Relaxed structures: CaPd5AlGa

In CaPd5AlGa, every Pd atom was replaced by Ni, Cu or Ag. Each began in the structure of CaPd5AlGa, and the atoms and the lattice relaxed within its symmetry.

CaNi5AlGa (Cmcm), relaxed in PBEsol (VASP):
{"group": "Cmcm", "cell": {"a": 5.448, "b": 13.229, "c": 5.69}, "sites": [["Al", "4c", 0, 0.4821, 0.25], ["Ca", "4c", 0, 0.2428, 0.75], ["Ga", "4c", 0, 0.0108, 0.75], ["Ni", "4c", 0, 0.2606, 0.25], ["Ni", "16h", 0.2472, 0.1073, 0.0281]]}

CaCu5AlGa (Cmcm), unstable to distortion according to a learned potential, relaxed in PBEsol (VASP):
{"group": "Cmcm", "cell": {"a": 5.463, "b": 12.973, "c": 6.486}, "sites": [["Al", "4c", 0, 0.4586, 0.25], ["Ca", "4c", 0, 0.2377, 0.75], ["Cu", "4c", 0, 0.2522, 0.25], ["Cu", "16h", 0.2499, 0.1024, 0.049], ["Ga", "4c", 0, 0.0203, 0.75]]}

CaAg5AlGa (Cmcm), relaxed in PBEsol (VASP):
{"group": "Cmcm", "cell": {"a": 5.915, "b": 13.73, "c": 7.02}, "sites": [["Ag", "4c", 0, 0.2636, 0.25], ["Ag", "16h", 0.2472, 0.3934, 0.543], ["Al", "4c", 0, 0.4639, 0.25], ["Ca", "4c", 0, 0.2345, 0.75], ["Ga", "4c", 0, 0.0182, 0.75]]}

CaAg5AlGa (Cmcm), held on the lattice of CaPd5AlGa, relaxed in r2SCAN (VASP):
{"group": "Cmcm", "cell": {"a": 5.847, "b": 14.793, "c": 5.858}, "sites": [["Ag", "4c", 0, 0.2519, 0.25], ["Ag", "16h", 0.248, 0.3875, 0.505], ["Al", "4c", 0, 0.4974, 0.25], ["Ca", "4c", 0, 0.2481, 0.75], ["Ga", "4c", 0, 0.0035, 0.75]]}

CaAg5AlGa (Cmcm), held on the lattice of CaPd5AlGa, relaxed in PBEsol (VASP):
{"group": "Cmcm", "cell": {"a": 5.808, "b": 14.64, "c": 5.819}, "sites": [["Ag", "4c", 0, 0.2519, 0.25], ["Ag", "16h", 0.2482, 0.3869, 0.5049], ["Al", "4c", 0, 0.4973, 0.25], ["Ca", "4c", 0, 0.2482, 0.75], ["Ga", "4c", 0, 0.0032, 0.75]]}
